Relaxed structures from a DFT study of a Si vacancy near the interface of Si3N4 on Si(001)

They can include metastable forms and reference structures, such as a clean host or a free molecule. Learned potentials proposed many of the starting structures, and made any amorphous part.

A periodic cell (H18N72Si162, charge +1, net moment 1 μB), relaxed in r2SCAN:
252
Lattice="11.5491 0 0 0 11.5491 0 0.5542 0.4135 28.1478" pbc="T T T"
H 7.223 2.57 0.02
N 6.893 3.542 0.078
N 11.45 5.032 0.138
Si 6.558 8.971 0.105
H 0.108 6.02 0.229
N 6.577 10.659 0.204
N 4.072 3.916 0.501
N 4.162 0.237 0.598
Si 9.727 0.452 0.798
Si 9.958 4.564 0.986
Si 9.704 8.463 0.976
Si 2.555 3.402 1.232
Si 5.668 3.839 1.253
Si 2.569 11.502 1.283
Si 2.797 7.717 1.382
Si 5.642 11.463 1.458
Si 5.172 7.953 1.699
Si 10.078 2.375 2.194
Si 2.131 5.629 2.363
Si 9.777 6.397 2.385
Si 5.887 5.871 2.524
Si 9.53 10.203 2.468
Si 6.069 1.958 2.622
Si 2.093 9.622 2.617
Si 2.487 1.726 2.889
Si 5.508 9.855 3.131
Si 8.154 2.213 3.681
Si 0.188 6.02 3.698
Si 11.537 9.845 3.716
Si 0.314 2.106 3.778
Si 7.882 6.091 3.769
Si 3.97 5.766 3.884
Si 7.726 9.915 3.963
Si 4.466 1.767 4.357
Si 3.531 9.942 4.474
Si 0.154 0.159 5.133
Si 0.22 4.073 5.101
Si 7.971 4.119 5.096
Si 0.135 7.899 5.126
Si 7.935 0.362 5.18
Si 7.82 7.934 5.223
Si 4.119 3.923 5.306
Si 3.892 7.736 5.283
Si 5.848 0.517 6.293
Si 2.194 11.387 6.293
Si 2.117 3.936 6.524
Si 9.865 4.063 6.496
Si 5.875 7.93 6.542
Si 9.777 7.868 6.527
Si 9.827 0.192 6.577
Si 6.074 4.146 6.557
Si 1.983 7.74 6.605
Si 2.19 1.912 7.729
Si 5.831 9.98 7.713
Si 9.856 2.15 7.881
Si 6.007 2.224 7.901
Si 2.058 5.828 7.941
Si 5.964 6.041 7.936
Si 9.812 5.957 7.909
Si 2.038 9.68 7.913
Si 9.772 9.787 7.908
Si 0.262 2.046 9.187
Si 4.038 2.132 9.201
Si 4 9.796 9.212
Si 7.772 9.839 9.173
Si 7.935 2.158 9.254
Si 11.712 5.903 9.303
Si 4.01 5.958 9.254
Si 7.885 5.985 9.276
Si 11.688 9.736 9.297
Si 4.015 0.185 10.537
Si 7.876 0.203 10.546
Si 11.726 0.155 10.575
Si 0.215 3.981 10.633
Si 3.996 4.047 10.613
Si 4.016 7.87 10.633
Si 7.828 7.9 10.634
Si 7.873 4.077 10.653
Si 11.728 7.808 10.693
Si 2.108 0.203 11.914
Si 5.942 0.22 11.879
Si 9.795 11.671 11.907
Si 9.822 4.035 11.994
Si 2.119 4.07 12.042
Si 5.911 4.069 11.989
Si 5.91 7.838 12.045
Si 9.77 7.813 12.02
Si 2.121 7.845 12.069
Si 9.797 2.053 13.221
Si 5.974 9.869 13.241
Si 2.141 2.102 13.315
Si 5.875 2.121 13.277
Si 9.798 9.763 13.308
Si 2.076 9.859 13.296
Si 2.141 5.933 13.543
Si 5.878 5.91 13.5
Si 9.8 5.912 13.492
Si 7.849 2.018 14.499
Si 4.047 10.018 14.549
Si 11.722 2.026 14.56
Si 7.864 9.737 14.642
Si 11.707 9.78 14.681
Si 4.02 2.189 14.763
Si 7.816 5.833 14.858
Si 11.754 5.93 14.925
Si 4.024 5.923 15.07
Si 4.117 8.212 15.948
Si 7.853 11.717 15.895
Si 11.638 11.728 15.991
Si 4.013 0.278 16.104
Si 7.869 3.741 16.052
Si 11.714 3.799 16.066
Si 7.779 7.854 16.105
Si 11.835 7.975 16.212
Si 3.997 3.803 16.547
H 9.603 9.779 17.116
Si 9.684 0.676 17.267
Si 9.8 3.157 17.268
Si 9.739 8.291 17.294
Si 5.908 8.514 17.439
Si 2.358 8.671 17.383
Si 6.033 11.698 17.374
Si 1.988 11.784 17.385
Si 6.177 3.214 17.637
Si 1.806 3.312 17.719
N 6.081 10.12 18.147
N 2.102 10.242 18.242
N 6.284 1.542 18.45
N 1.622 1.639 18.464
N 2.772 7.431 18.542
N 5.655 7.37 18.724
H 6.386 6.666 18.801
N 9.814 3.988 18.867
N 6.657 4.325 18.942
N 1.341 4.518 18.939
H 11.591 7.186 18.896
H 6.793 10.081 18.888
N 4.025 5.093 19.439
Si 4.182 6.829 19.407
N 11.133 9.883 19.432
Si 9.93 11.149 19.394
Si 1.36 7.332 19.542
Si 9.822 8.707 19.612
Si 8.236 4.058 19.672
Si 11.338 4.239 19.765
Si 1.248 10.145 19.788
Si 0.79 1.364 20.046
N 8.752 10.073 20.122
N 10.676 0.869 20.208
Si 6.426 1.677 20.22
Si 5.378 4.295 20.192
Si 2.477 4.887 20.268
H 10.054 1.649 20.395
N 7.836 2.611 20.615
N 1.642 8.732 20.552
N 5.116 2.697 20.705
N 0.52 2.918 20.668
N 1.75 6.329 20.818
N 1.603 11.532 20.802
H 4.012 10.231 20.893
N 9.306 7.758 20.989
N 8.403 5.039 21.087
H 6.135 8.658 21.059
N 4.162 7.17 21.188
N 10.96 5.056 21.277
N 6.005 0.555 21.517
Si 2.584 7.721 21.537
H 6.527 5.787 21.611
Si 8.36 9.216 21.606
N 5.788 5.097 21.671
Si 9.603 6.145 21.687
N 3.097 4.374 21.823
N 6.634 9.216 21.75
N 3.997 10.389 21.903
Si 8.312 3.58 21.998
Si 11.26 3.475 22.058
Si 4.898 1.789 22.166
Si 4.294 5.7 22.225
Si 2.66 11.47 22.235
Si 5.711 10.566 22.31
N 3.181 1.571 22.371
N 9.794 2.761 22.389
H 11.601 8.754 22.505
Si 2.515 3.103 22.845
H 11.034 11.555 22.837
N 11.311 7.96 23.065
N 2.414 8.066 23.127
N 0.831 3.036 23.239
N 8.975 9.541 23.243
N 9.285 6.417 23.423
N 8.006 3.808 23.715
N 5.45 2.02 23.832
Si 9.819 8.081 23.842
N 2.101 10.836 23.817
N 10.9 11.519 23.847
N 8.232 0.941 23.889
Si 9.117 2.413 23.916
N 4.227 5.936 23.936
Si 1.108 7.416 23.949
N 6.058 10.812 24.027
N 1.362 5.776 24.131
Si 9.235 11.075 24.205
H 4.436 7.918 24.273
Si 2.667 9.241 24.326
N 3.094 3.517 24.387
Si 6.596 0.871 24.467
Si 8.396 5.328 24.489
H 0.602 5.27 24.576
N 4.296 8.819 24.722
Si 2.835 5.186 24.771
Si 0.814 11.536 24.8
Si 12.005 2.739 24.869
N 7.048 6.301 24.916
Si 5.502 5.631 25.041
N 10.293 2.527 25.082
Si 4.476 2.785 25.082
N 1.402 8.426 25.339
Si 5.551 9.767 25.316
N 1.306 1.479 25.573
N 10.09 8.394 25.573
N 5.26 4.122 25.809
N 8.808 10.828 25.887
N 11.976 4.054 25.969
N 9.13 4.899 26.025
N 6.582 0.991 26.219
N 11.914 10.705 26.175
N 3.931 1.732 26.34
Si 10.316 3.727 26.269
N 6.963 8.838 26.337
Si 11.662 9.029 26.276
Si 8.806 9.214 26.378
N 2.836 5.292 26.518
Si 6.766 7.068 26.477
N 5.195 6.5 26.602
N 4.751 10.576 26.559
Si 5.04 0.633 27.023
Si 2.321 1.706 26.983
H 4.019 10.044 27.01
Si 4.464 5.032 27.097
Si 8.008 11.937 27.064
Si 1.453 4.546 27.223
H 10.225 3.261 27.651
Si 8.605 5.094 27.697
N 7.784 6.581 27.73
N 9.055 1.337 27.906
Si 12.011 11.06 27.853
N 2.093 3.156 28.038
N 11.598 9.237 28.049
N 2.047 11.881 28.05
H 8.375 7.32 28.103
H 2.992 8.341 28.097
N 8.829 8.992 28.087

A periodic cell (H18N72Si162, charge +2), relaxed in r2SCAN:
252
Lattice="11.5491 0 0 0 11.5491 0 0.5542 0.4135 28.1478" pbc="T T T"
H 7.226 2.571 0.026
N 6.9 3.542 0.09
Si 6.557 8.974 0.104
N 11.457 5.028 0.153
H 0.095 6.023 0.216
N 6.582 10.662 0.212
N 4.073 3.914 0.506
N 4.164 0.236 0.606
Si 9.732 0.444 0.802
Si 9.961 4.56 0.988
Si 9.705 8.464 0.973
Si 2.557 3.401 1.232
Si 5.669 3.841 1.257
Si 2.571 11.505 1.285
Si 2.796 7.726 1.389
Si 5.645 11.463 1.461
Si 5.173 7.958 1.702
Si 10.078 2.373 2.203
Si 2.13 5.634 2.368
Si 9.773 6.399 2.391
Si 5.885 5.874 2.528
Si 9.53 10.195 2.479
Si 6.068 1.96 2.628
Si 2.092 9.626 2.632
Si 2.49 1.731 2.898
Si 5.508 9.855 3.14
Si 8.155 2.212 3.689
Si 0.187 6.016 3.699
Si 11.534 9.846 3.723
Si 0.318 2.104 3.784
Si 7.881 6.093 3.773
Si 3.969 5.767 3.888
Si 7.724 9.917 3.971
Si 4.468 1.761 4.364
Si 3.531 9.953 4.486
Si 0.152 0.161 5.143
Si 0.217 4.075 5.11
Si 7.968 4.122 5.101
Si 0.13 7.898 5.133
Si 7.937 0.365 5.19
Si 7.819 7.935 5.232
Si 4.113 3.925 5.311
Si 3.898 7.736 5.29
Si 5.854 0.512 6.305
Si 2.192 11.388 6.304
Si 2.116 3.933 6.532
Si 9.863 4.062 6.503
Si 9.774 7.869 6.534
Si 9.827 0.192 6.588
Si 6.074 4.143 6.561
Si 1.98 7.743 6.605
Si 5.876 7.931 6.551
Si 2.186 1.91 7.739
Si 5.833 9.98 7.724
Si 6.003 2.226 7.908
Si 9.853 2.151 7.89
Si 2.058 5.829 7.945
Si 5.958 6.039 7.943
Si 9.808 5.958 7.916
Si 2.036 9.68 7.921
Si 9.771 9.788 7.917
Si 0.261 2.045 9.195
Si 4.037 2.132 9.209
Si 3.999 9.79 9.217
Si 7.771 9.836 9.181
Si 7.933 2.157 9.26
Si 11.71 5.905 9.306
Si 4.008 5.957 9.26
Si 7.882 5.983 9.281
Si 11.685 9.732 9.304
Si 4.011 0.182 10.54
Si 7.874 0.203 10.552
Si 0.212 3.981 10.636
Si 3.991 4.045 10.618
Si 4.013 7.87 10.639
Si 7.824 7.901 10.64
Si 11.724 11.703 10.58
Si 7.867 4.075 10.658
Si 11.727 7.808 10.7
Si 2.107 0.201 11.917
Si 5.939 0.218 11.882
Si 9.793 11.669 11.911
Si 9.82 4.036 11.997
Si 2.116 4.071 12.045
Si 5.908 4.07 11.994
Si 5.907 7.833 12.049
Si 9.768 7.808 12.024
Si 2.119 7.84 12.074
Si 9.793 2.053 13.223
Si 5.971 9.865 13.241
Si 2.137 2.101 13.314
Si 5.869 2.12 13.278
Si 9.795 9.763 13.309
Si 2.072 9.856 13.298
Si 2.138 5.931 13.547
Si 5.874 5.909 13.505
Si 9.797 5.911 13.496
Si 7.843 2.018 14.502
Si 11.721 2.026 14.563
Si 7.86 9.734 14.643
Si 4.044 10.015 14.553
Si 11.704 9.775 14.685
Si 4.015 2.191 14.766
Si 7.813 5.832 14.862
Si 11.752 5.926 14.928
Si 4.021 5.919 15.074
Si 4.115 8.207 15.948
Si 7.852 11.715 15.893
Si 11.63 11.727 15.989
Si 4.011 0.278 16.101
Si 7.866 3.74 16.055
Si 11.71 3.799 16.068
Si 7.778 7.852 16.105
Si 11.83 7.972 16.214
Si 3.994 3.804 16.552
H 9.597 9.778 17.113
Si 9.681 0.676 17.272
Si 9.797 3.158 17.272
Si 9.736 8.292 17.3
Si 5.906 8.511 17.442
Si 2.358 8.669 17.386
Si 6.03 11.698 17.38
Si 1.986 11.784 17.39
Si 6.176 3.213 17.643
Si 1.802 3.312 17.724
N 6.078 10.119 18.145
N 2.095 10.24 18.24
N 6.283 1.54 18.453
N 1.617 1.637 18.463
N 2.771 7.429 18.542
N 5.653 7.367 18.723
H 6.386 6.666 18.803
N 9.812 3.987 18.869
N 6.655 4.324 18.945
N 1.338 4.517 18.941
H 11.591 7.185 18.896
H 6.766 10.078 18.907
N 4.022 5.091 19.441
Si 4.181 6.826 19.41
N 11.13 9.883 19.435
Si 9.926 11.148 19.401
Si 1.359 7.329 19.545
Si 9.818 8.707 19.618
Si 8.233 4.058 19.676
Si 11.336 4.238 19.769
Si 1.245 10.144 19.793
Si 0.788 1.364 20.052
N 8.748 10.074 20.127
N 10.673 0.873 20.206
Si 6.425 1.676 20.227
Si 5.375 4.293 20.196
Si 2.475 4.884 20.273
H 10.051 1.651 20.396
N 7.835 2.61 20.618
N 1.644 8.731 20.551
N 5.113 2.695 20.707
N 0.52 2.918 20.672
N 1.75 6.328 20.821
N 1.601 11.532 20.804
H 4.01 10.23 20.898
N 9.302 7.757 20.993
N 8.402 5.039 21.09
H 6.123 8.638 21.087
N 4.163 7.169 21.189
N 10.958 5.056 21.28
N 6.004 0.554 21.523
Si 2.584 7.721 21.539
H 6.526 5.784 21.614
Si 8.355 9.215 21.612
N 5.787 5.095 21.675
Si 9.601 6.145 21.69
N 3.095 4.373 21.828
N 6.63 9.215 21.757
N 3.995 10.388 21.908
Si 8.31 3.58 22.002
Si 11.259 3.475 22.062
Si 4.895 1.788 22.17
Si 4.293 5.699 22.229
Si 2.659 11.47 22.24
Si 5.708 10.566 22.315
N 3.179 1.57 22.376
N 9.792 2.761 22.393
H 11.6 8.757 22.511
H 11.035 11.557 22.843
Si 2.513 3.102 22.851
N 11.31 7.959 23.067
N 2.414 8.065 23.13
N 0.829 3.036 23.245
N 8.974 9.541 23.247
N 9.284 6.418 23.425
N 8.005 3.81 23.719
N 5.448 2.02 23.837
Si 9.818 8.081 23.844
N 2.1 10.836 23.821
N 8.231 0.941 23.893
Si 9.115 2.414 23.92
N 4.225 5.936 23.941
N 10.899 11.52 23.853
Si 1.107 7.415 23.95
N 6.056 10.814 24.033
N 1.36 5.775 24.137
Si 9.234 11.076 24.207
H 4.434 7.917 24.282
Si 2.665 9.241 24.328
N 3.092 3.517 24.393
Si 6.596 0.872 24.47
Si 8.394 5.331 24.491
H 0.597 5.27 24.578
N 4.294 8.82 24.729
Si 2.833 5.186 24.775
Si 0.814 11.536 24.803
Si 12.002 2.739 24.875
N 7.047 6.305 24.922
Si 5.501 5.633 25.044
N 10.289 2.528 25.088
Si 4.476 2.787 25.085
N 1.402 8.425 25.342
Si 5.548 9.768 25.32
N 1.304 1.478 25.58
N 10.089 8.393 25.577
N 5.261 4.123 25.814
N 8.81 10.83 25.892
N 11.972 4.052 25.98
N 9.128 4.904 26.03
N 6.584 0.993 26.224
N 11.916 10.704 26.18
N 3.932 1.733 26.347
Si 10.311 3.729 26.272
N 6.963 8.84 26.346
Si 11.662 9.027 26.276
Si 8.807 9.216 26.38
N 2.836 5.289 26.524
Si 6.764 7.069 26.482
N 5.194 6.501 26.61
N 4.755 10.576 26.57
Si 5.042 0.635 27.026
Si 2.321 1.706 26.985
H 4.012 10.049 27.011
Si 4.464 5.031 27.1
Si 8.011 11.939 27.065
Si 1.454 4.544 27.228
H 10.204 3.268 27.657
Si 8.604 5.098 27.698
N 7.78 6.583 27.741
N 9.059 1.334 27.918
Si 12.015 11.054 27.856
N 2.093 3.154 28.046
H 8.375 7.321 28.108
H 2.986 8.351 28.106
N 8.83 8.994 28.091
N 11.601 9.233 28.053
N 2.047 11.882 28.058

A periodic cell (H18N72Si162, charge -1, net moment 1 μB), relaxed in r2SCAN:
252
Lattice="11.5491 0 0 0 11.5491 0 0.5542 0.4135 28.1478" pbc="T T T"
N 6.899 3.517 0.05
N 11.455 4.995 0.146
Si 6.569 8.921 0.062
N 6.565 10.608 0.117
H 0.191 5.948 0.337
N 4.089 3.877 0.512
N 4.172 0.189 0.572
Si 9.736 0.436 0.803
Si 9.959 4.547 1.006
Si 9.722 8.447 0.978
Si 2.599 3.338 1.297
Si 5.689 3.783 1.261
Si 2.809 7.62 1.304
Si 2.573 11.445 1.266
Si 5.663 11.395 1.419
Si 5.198 7.802 1.552
Si 10.056 2.36 2.205
Si 2.164 5.587 2.395
Si 9.782 6.388 2.386
Si 5.88 5.799 2.544
Si 2.146 9.537 2.53
Si 9.611 10.195 2.474
Si 6.077 1.878 2.562
Si 5.659 9.664 2.93
Si 2.512 1.592 2.955
Si 8.093 2.191 3.691
Si 0.199 6.037 3.705
Si 0.085 9.875 3.739
Si 0.304 2.127 3.774
Si 7.877 6.07 3.77
Si 7.782 9.872 3.927
Si 3.975 5.723 3.951
Si 3.759 9.809 4.2
Si 3.723 0.524 4.954
Si 0.207 4.097 5.109
Si 7.911 4.1 5.105
Si 0.153 7.93 5.123
Si 11.633 0.228 5.165
Si 7.831 0.324 5.165
Si 4.042 3.74 5.17
Si 7.829 7.919 5.223
Si 3.923 7.743 5.272
Si 5.777 0.408 6.364
Si 1.988 0.299 6.548
Si 2.126 4.093 6.509
Si 5.942 4.117 6.485
Si 9.822 4.08 6.484
Si 9.787 7.888 6.526
Si 9.729 0.211 6.564
Si 2.011 7.89 6.587
Si 5.886 7.912 6.555
Si 5.847 9.934 7.77
Si 2.003 2.211 7.916
Si 5.914 2.222 7.874
Si 9.776 2.18 7.884
Si 2.031 5.972 7.926
Si 5.942 5.997 7.907
Si 9.791 5.976 7.905
Si 9.76 9.81 7.907
Si 2.058 9.86 7.874
Si 3.97 2.199 9.231
Si 7.844 2.182 9.24
Si 3.988 6.006 9.244
Si 3.985 9.847 9.229
Si 7.778 9.842 9.207
Si 11.663 2.188 9.301
Si 7.853 5.999 9.265
Si 11.691 5.979 9.303
Si 11.698 9.817 9.275
Si 3.988 0.238 10.548
Si 7.85 0.232 10.549
Si 11.69 0.221 10.588
Si 3.97 4.109 10.632
Si 3.991 7.908 10.636
Si 7.813 7.904 10.645
Si 7.836 4.102 10.654
Si 11.687 4.1 10.7
Si 11.702 7.882 10.684
Si 2.079 0.242 11.922
Si 5.918 0.26 11.886
Si 9.763 11.71 11.92
Si 5.883 4.115 12.002
Si 9.759 4.1 12.038
Si 5.888 7.876 12.049
Si 9.752 7.856 12.03
Si 2.085 4.113 12.056
Si 2.094 7.881 12.068
Si 9.779 2.094 13.233
Si 5.952 9.906 13.247
Si 2.122 2.138 13.324
Si 5.862 2.16 13.286
Si 9.769 9.8 13.319
Si 2.053 9.892 13.298
Si 5.858 5.95 13.514
Si 9.766 5.966 13.524
Si 2.117 5.97 13.553
Si 7.833 2.051 14.51
Si 11.704 2.05 14.568
Si 4.024 10.044 14.55
Si 7.84 9.77 14.651
Si 11.685 9.805 14.684
Si 4.005 2.214 14.767
Si 7.789 5.877 14.881
Si 11.733 5.955 14.937
Si 4.004 5.954 15.076
Si 7.836 11.746 15.906
Si 4.104 8.239 15.953
Si 11.629 11.747 16
Si 3.999 0.3 16.107
Si 7.86 3.772 16.063
Si 11.705 3.819 16.076
Si 7.755 7.892 16.122
Si 11.822 7.998 16.217
Si 3.987 3.824 16.551
H 9.596 9.801 17.137
Si 9.672 0.692 17.274
Si 9.792 3.173 17.273
Si 9.727 8.311 17.293
Si 5.891 8.543 17.45
Si 2.348 8.68 17.387
Si 6.017 11.719 17.373
Si 1.981 11.794 17.386
Si 6.169 3.237 17.638
Si 1.802 3.322 17.72
N 6.061 10.148 18.165
N 2.105 10.251 18.25
N 6.274 1.563 18.449
N 1.624 1.647 18.472
N 2.766 7.436 18.547
N 5.645 7.389 18.732
H 6.383 6.694 18.808
N 9.814 3.996 18.877
N 1.339 4.524 18.945
H 11.584 7.188 18.903
H 6.796 10.11 18.882
N 6.656 4.339 18.953
N 4.024 5.098 19.445
Si 4.178 6.833 19.411
N 11.136 9.886 19.433
Si 9.931 11.153 19.392
Si 1.356 7.333 19.545
Si 9.827 8.707 19.607
Si 8.234 4.062 19.676
Si 11.339 4.239 19.77
Si 1.249 10.147 19.789
Si 0.795 1.365 20.047
N 8.758 10.07 20.122
N 10.681 0.867 20.213
Si 6.423 1.684 20.212
Si 5.378 4.303 20.2
Si 2.476 4.888 20.272
H 10.061 1.647 20.404
N 7.838 2.608 20.611
N 1.638 8.733 20.557
N 5.118 2.703 20.71
N 0.526 2.919 20.67
N 1.748 6.33 20.82
N 1.604 11.532 20.805
H 4.02 10.25 20.868
N 9.313 7.749 20.982
H 6.156 8.667 21.019
N 8.406 5.033 21.095
N 4.161 7.166 21.193
N 10.965 5.053 21.283
N 6.004 0.55 21.497
Si 2.583 7.719 21.537
H 6.526 5.788 21.629
Si 8.37 9.206 21.602
N 5.786 5.099 21.681
Si 9.608 6.138 21.69
N 6.642 9.207 21.734
N 3.094 4.372 21.826
N 4.003 10.382 21.881
Si 8.323 3.567 21.998
Si 11.271 3.473 22.063
Si 4.902 1.782 22.161
Si 4.289 5.697 22.237
Si 2.668 11.46 22.233
Si 5.718 10.559 22.291
N 3.186 1.563 22.365
N 9.806 2.75 22.379
H 11.621 8.728 22.503
Si 2.522 3.095 22.848
H 11.053 11.552 22.815
N 11.328 7.935 23.062
N 2.422 8.043 23.13
N 0.841 3.031 23.242
N 8.992 9.521 23.23
N 9.294 6.403 23.421
N 8.02 3.785 23.711
N 5.46 2.005 23.819
Si 9.836 8.063 23.839
N 2.117 10.814 23.808
N 10.918 11.504 23.825
N 8.249 0.924 23.864
Si 9.135 2.394 23.909
N 4.227 5.915 23.949
Si 1.121 7.398 23.961
N 6.075 10.799 24
N 1.364 5.758 24.167
H 4.454 7.887 24.246
Si 9.252 11.058 24.187
Si 2.688 9.222 24.325
Si 6.612 0.856 24.45
N 3.105 3.498 24.387
Si 8.411 5.303 24.491
H 0.613 5.268 24.647
N 4.325 8.794 24.685
Si 2.841 5.162 24.798
Si 0.826 11.516 24.792
Si 12.026 2.719 24.875
N 7.054 6.263 24.901
Si 5.509 5.598 25.048
N 10.313 2.508 25.07
Si 4.487 2.758 25.082
N 1.425 8.416 25.34
Si 5.583 9.737 25.286
N 1.33 1.453 25.56
N 10.114 8.372 25.56
N 5.269 4.09 25.811
N 8.821 10.803 25.854
N 12 4.01 25.999
N 9.154 4.87 26.015
N 6.598 0.98 26.19
N 11.905 10.69 26.159
N 3.946 1.696 26.325
Si 10.332 3.693 26.277
N 6.995 8.803 26.276
Si 11.678 9.014 26.277
Si 8.827 9.193 26.36
N 2.852 5.249 26.541
Si 6.785 7.041 26.462
N 4.762 10.55 26.51
N 5.215 6.465 26.602
Si 5.061 0.597 27.01
Si 2.342 1.669 26.988
H 4.072 10 27.004
Si 8.021 11.906 27.038
Si 4.482 4.995 27.117
Si 1.476 4.495 27.267
H 10.215 3.211 27.646
Si 8.627 5.065 27.696
N 7.824 6.558 27.694
Si 12.018 11.046 27.843
N 9.066 1.292 27.889
H 2.983 8.2 28.018
N 11.613 9.221 28.038
N 2.063 11.831 28.013
H 7.778 2.96 28.133
N 2.128 3.103 28.071
H 8.402 7.293 28.09
N 8.851 8.975 28.066
